Relaxed structures from a DFT study of CH2NH2 adsorbed on Al/Ni-terminated NiAl(110)

They can include metastable forms and reference structures, such as a clean host or a free molecule. Learned potentials proposed many of the starting structures, and made any amorphous part.

A slab (Al32CH4NNi32), relaxed in rev-vdW-DF2 with the first 32 atoms held:
70
Lattice="9.9787 0 0 -3.3262 9.408 0 0 0 22.5" pbc="T T F"
Ni 0 0 6
Al 2.495 0 6
Ni 4.989 0 6
Al 7.484 0 6
Al -0.832 2.352 6
Ni 1.663 2.352 6
Al 4.158 2.352 6
Ni 6.652 2.352 6
Ni -1.663 4.704 6
Al 0.832 4.704 6
Ni 3.326 4.704 6
Al 5.821 4.704 6
Al -2.495 7.056 6
Ni 0 7.056 6
Al 2.495 7.056 6
Ni 4.989 7.056 6
Al 0.832 1.176 8.037
Ni 3.326 1.176 8.037
Al 5.821 1.176 8.037
Ni 8.316 1.176 8.037
Ni 0 3.528 8.037
Al 2.495 3.528 8.037
Ni 4.989 3.528 8.037
Al 7.484 3.528 8.037
Al -0.832 5.88 8.037
Ni 1.663 5.88 8.037
Al 4.158 5.88 8.037
Ni 6.653 5.88 8.037
Ni -1.663 8.232 8.037
Al 0.832 8.232 8.037
Ni 3.326 8.232 8.037
Al 5.821 8.232 8.037
Ni 9.967 0.001 10.027
Al 9.138 2.346 10.045
Ni -1.661 4.711 10.021
Ni 0.014 7.048 10.032
Al -2.48 7.065 10.04
Al 2.505 7.063 10.038
Ni 5.01 7.069 10.018
Al -0.844 9.387 10.028
Ni 1.657 9.402 10.02
Al 7.476 0.011 10.054
Ni 1.674 2.346 10.063
Al 4.161 2.365 10.113
Ni 6.622 2.379 10.077
Al 0.828 4.697 10.053
Ni 3.316 4.683 10.083
Al 5.817 4.709 10.066
Ni 3.284 1.072 11.937
Ni 1.688 5.888 11.947
Ni 8.304 1.172 11.984
Ni -0.014 3.507 11.963
Ni 6.706 5.93 11.954
Ni -1.657 8.218 11.982
Ni 3.337 8.233 11.982
Al 5.802 1.153 12.137
Al 7.522 3.54 12.139
Ni 5.064 3.566 12.116
Al 4.181 5.911 12.08
Al 0.811 1.153 12.152
Al 2.45 3.515 12.246
Al -0.8 5.869 12.165
Al 0.844 8.209 12.17
Al 5.826 8.237 12.173
C 4.472 3.934 14.011
N 3.065 3.417 14.172
H 3.089 2.415 14.403
H 4.476 4.976 14.373
H 5.166 3.385 14.665
H 2.525 3.901 14.901

A slab (Al32CH4NNi32), relaxed in rev-vdW-DF2 with the first 32 atoms held:
70
Lattice="9.9787 0 0 -3.3262 9.408 0 0 0 22.5" pbc="T T F"
Ni 0 0 6
Al 2.495 0 6
Ni 4.989 0 6
Al 7.484 0 6
Al -0.832 2.352 6
Ni 1.663 2.352 6
Al 4.158 2.352 6
Ni 6.652 2.352 6
Ni -1.663 4.704 6
Al 0.832 4.704 6
Ni 3.326 4.704 6
Al 5.821 4.704 6
Al -2.495 7.056 6
Ni 0 7.056 6
Al 2.495 7.056 6
Ni 4.989 7.056 6
Al 0.832 1.176 8.037
Ni 3.326 1.176 8.037
Al 5.821 1.176 8.037
Ni 8.316 1.176 8.037
Ni 0 3.528 8.037
Al 2.495 3.528 8.037
Ni 4.989 3.528 8.037
Al 7.484 3.528 8.037
Al -0.832 5.88 8.037
Ni 1.663 5.88 8.037
Al 4.158 5.88 8.037
Ni 6.653 5.88 8.037
Ni -1.663 8.232 8.037
Al 0.832 8.232 8.037
Ni 3.326 8.232 8.037
Al 5.821 8.232 8.037
Ni 9.965 0.009 10.032
Ni 1.661 2.346 10.021
Al 0.841 4.71 10.045
Al -2.482 7.078 10.028
Ni 0.012 7.056 10.027
Ni 4.995 7.062 10.019
Al -0.846 9.4 10.04
Ni 1.643 9.395 10.018
Al 4.147 9.402 10.038
Al 4.162 2.348 10.066
Al -0.828 2.359 10.053
Ni 6.663 2.373 10.083
Ni 3.356 4.677 10.078
Al 5.817 4.691 10.113
Ni 8.304 4.71 10.062
Al 2.502 7.046 10.054
Ni 8.29 1.169 11.947
Ni 6.694 5.984 11.936
Ni 3.273 1.126 11.955
Ni 0.014 3.55 11.963
Ni 1.674 5.884 11.984
Ni -1.669 8.247 11.982
Ni 3.316 8.23 11.982
Al 5.797 1.145 12.079
Al 2.457 3.516 12.139
Ni 4.917 3.49 12.119
Al 4.177 5.903 12.136
Al 0.8 1.188 12.165
Al 7.528 3.541 12.246
Al -0.811 5.904 12.151
Al 0.827 8.228 12.172
Al 5.808 8.256 12.169
C 5.509 3.139 14.017
N 6.919 3.646 14.174
H 5.5 2.102 14.39
H 6.906 4.648 14.408
H 4.819 3.699 14.665
H 7.457 3.152 14.898

A slab (Al32CH4NNi32), relaxed in rev-vdW-DF2 with the first 32 atoms held:
70
Lattice="9.9787 0 0 -3.3262 9.408 0 0 0 22.5" pbc="T T F"
Ni 0 0 6
Al 2.495 0 6
Ni 4.989 0 6
Al 7.484 0 6
Al -0.832 2.352 6
Ni 1.663 2.352 6
Al 4.158 2.352 6
Ni 6.652 2.352 6
Ni -1.663 4.704 6
Al 0.832 4.704 6
Ni 3.326 4.704 6
Al 5.821 4.704 6
Al -2.495 7.056 6
Ni 0 7.056 6
Al 2.495 7.056 6
Ni 4.989 7.056 6
Al 0.832 1.176 8.037
Ni 3.326 1.176 8.037
Al 5.821 1.176 8.037
Ni 8.316 1.176 8.037
Ni 0 3.528 8.037
Al 2.495 3.528 8.037
Ni 4.989 3.528 8.037
Al 7.484 3.528 8.037
Al -0.832 5.88 8.037
Ni 1.663 5.88 8.037
Al 4.158 5.88 8.037
Ni 6.653 5.88 8.037
Ni -1.663 8.232 8.037
Al 0.832 8.232 8.037
Ni 3.326 8.232 8.037
Al 5.821 8.232 8.037
Al 7.479 0.001 10.046
Ni 1.681 2.337 10.008
Al 4.159 2.343 10.041
Al 9.144 2.344 10.045
Al 0.834 4.708 10.042
Ni 3.325 4.702 10.013
Ni -0.001 7.05 10.045
Al -2.489 7.06 10.038
Al 2.496 7.06 10.045
Ni 4.975 7.07 10.009
Ni -3.325 9.403 10.018
Al -0.827 9.404 10.05
Ni 1.664 9.407 10.032
Ni 6.664 2.368 10.069
Al 5.822 4.701 10.059
Ni 8.314 4.697 10.162
Ni 0.057 3.486 11.903
Ni 6.622 5.945 11.915
Ni 3.33 1.17 11.974
Ni 8.316 1.155 11.959
Ni 4.962 3.501 11.951
Ni 1.676 5.885 11.956
Ni -1.664 8.234 11.965
Ni 3.326 8.232 11.974
Al 4.154 5.876 12.134
Al 0.837 1.167 12.15
Al 5.821 1.169 12.162
Al 2.499 3.527 12.152
Al 0.833 8.23 12.159
Al 5.819 8.24 12.16
Al -0.824 5.894 12.298
Al 7.486 3.51 12.364
N -1.067 5.279 14.241
C 7.784 4.266 14.272
H -0.182 4.82 14.492
H 6.875 4.794 14.596
H -1.216 6.035 14.921
H 8.006 3.481 15.011

A slab (Al32CH4NNi32), relaxed in rev-vdW-DF2 with the first 32 atoms held:
70
Lattice="9.9787 0 0 -3.3262 9.408 0 0 0 22.5" pbc="T T F"
Ni 0 0 6
Al 2.495 0 6
Ni 4.989 0 6
Al 7.484 0 6
Al -0.832 2.352 6
Ni 1.663 2.352 6
Al 4.158 2.352 6
Ni 6.652 2.352 6
Ni -1.663 4.704 6
Al 0.832 4.704 6
Ni 3.326 4.704 6
Al 5.821 4.704 6
Al -2.495 7.056 6
Ni 0 7.056 6
Al 2.495 7.056 6
Ni 4.989 7.056 6
Al 0.832 1.176 8.037
Ni 3.326 1.176 8.037
Al 5.821 1.176 8.037
Ni 8.316 1.176 8.037
Ni 0 3.528 8.037
Al 2.495 3.528 8.037
Ni 4.989 3.528 8.037
Al 7.484 3.528 8.037
Al -0.832 5.88 8.037
Ni 1.663 5.88 8.037
Al 4.158 5.88 8.037
Ni 6.653 5.88 8.037
Ni -1.663 8.232 8.037
Al 0.832 8.232 8.037
Ni 3.326 8.232 8.037
Al 5.821 8.232 8.037
Al 9.137 2.349 10.045
Ni 6.648 2.36 10.01
Al 0.836 4.72 10.035
Al 5.829 4.722 10.028
Ni 8.308 4.716 10.018
Ni -0.008 7.062 10.021
Ni 4.976 7.058 10.028
Al 7.473 7.055 10.044
Al 4.14 9.4 10.039
Ni 6.642 9.402 10.04
Al 2.489 0.022 10.096
Ni 4.965 0.016 10.061
Ni 1.647 2.357 10.115
Al 4.144 2.361 10.064
Ni 3.329 4.7 10.057
Al 2.486 7.064 10.053
Ni 8.284 1.156 11.948
Ni -0.023 3.579 11.907
Ni 5.059 3.589 11.932
Ni 3.394 1.199 12.046
Ni 1.659 5.882 11.98
Ni 6.647 5.879 11.977
Ni -1.697 8.193 11.963
Ni 3.31 8.227 11.982
Al 5.859 1.19 12.118
Al 0.812 8.216 12.146
Al 0.752 1.142 12.214
Al 2.496 3.547 12.213
Al 7.503 3.526 12.155
Al -0.838 5.883 12.165
Al 4.153 5.888 12.171
Al 5.798 8.218 12.165
C 2.611 2.219 13.888
H 3.339 1.364 13.966
N 1.249 1.642 14.133
H 0.592 2.366 14.451
H 2.941 2.895 14.695
H 1.257 0.881 14.826

A slab (Al32CH4NNi32), relaxed in rev-vdW-DF2 with the first 32 atoms held:
70
Lattice="9.9787 0 0 -3.3262 9.408 0 0 0 22.5" pbc="T T F"
Ni 0 0 6
Al 2.495 0 6
Ni 4.989 0 6
Al 7.484 0 6
Al -0.832 2.352 6
Ni 1.663 2.352 6
Al 4.158 2.352 6
Ni 6.652 2.352 6
Ni -1.663 4.704 6
Al 0.832 4.704 6
Ni 3.326 4.704 6
Al 5.821 4.704 6
Al -2.495 7.056 6
Ni 0 7.056 6
Al 2.495 7.056 6
Ni 4.989 7.056 6
Al 0.832 1.176 8.037
Ni 3.326 1.176 8.037
Al 5.821 1.176 8.037
Ni 8.316 1.176 8.037
Ni 0 3.528 8.037
Al 2.495 3.528 8.037
Ni 4.989 3.528 8.037
Al 7.484 3.528 8.037
Al -0.832 5.88 8.037
Ni 1.663 5.88 8.037
Al 4.158 5.88 8.037
Ni 6.653 5.88 8.037
Ni -1.663 8.232 8.037
Al 0.832 8.232 8.037
Ni 3.326 8.232 8.037
Al 5.821 8.232 8.037
Al 7.477 0.004 10.045
Al -0.827 2.344 10.034
Ni 6.662 2.364 10.007
Ni -1.663 4.702 10.023
Al 5.831 4.724 10.025
Al 7.481 7.048 10.044
Ni -0.011 7.052 10.015
Al 2.497 7.059 10.037
Ni 4.983 7.067 10.023
Ni 6.643 9.385 10.004
Al 2.498 0.014 10.085
Ni 4.972 0.005 10.058
Al 4.146 2.336 10.128
Ni 1.698 2.381 10.126
Al 0.831 4.703 10.059
Ni 3.326 4.681 10.083
Ni 5.083 3.616 11.935
Ni 8.311 1.173 11.97
Ni -0.021 3.502 11.955
Ni 1.669 5.908 11.954
Ni 6.661 5.884 11.979
Ni -1.695 8.18 11.969
Ni 3.322 8.243 11.974
Al 0.781 1.133 12.059
Ni 3.37 1.061 12.15
Al 5.862 1.2 12.096
Al 4.166 5.918 12.142
Al 0.831 8.177 12.125
Al 7.505 3.529 12.169
Al -0.821 5.86 12.164
Al 5.812 8.23 12.166
Al 2.469 3.598 12.325
N 3.191 1.506 14.138
C 2.857 2.97 14.239
H 2.443 0.929 14.532
H 3.735 3.502 14.634
H 4.035 1.279 14.673
H 2.02 3.129 14.937
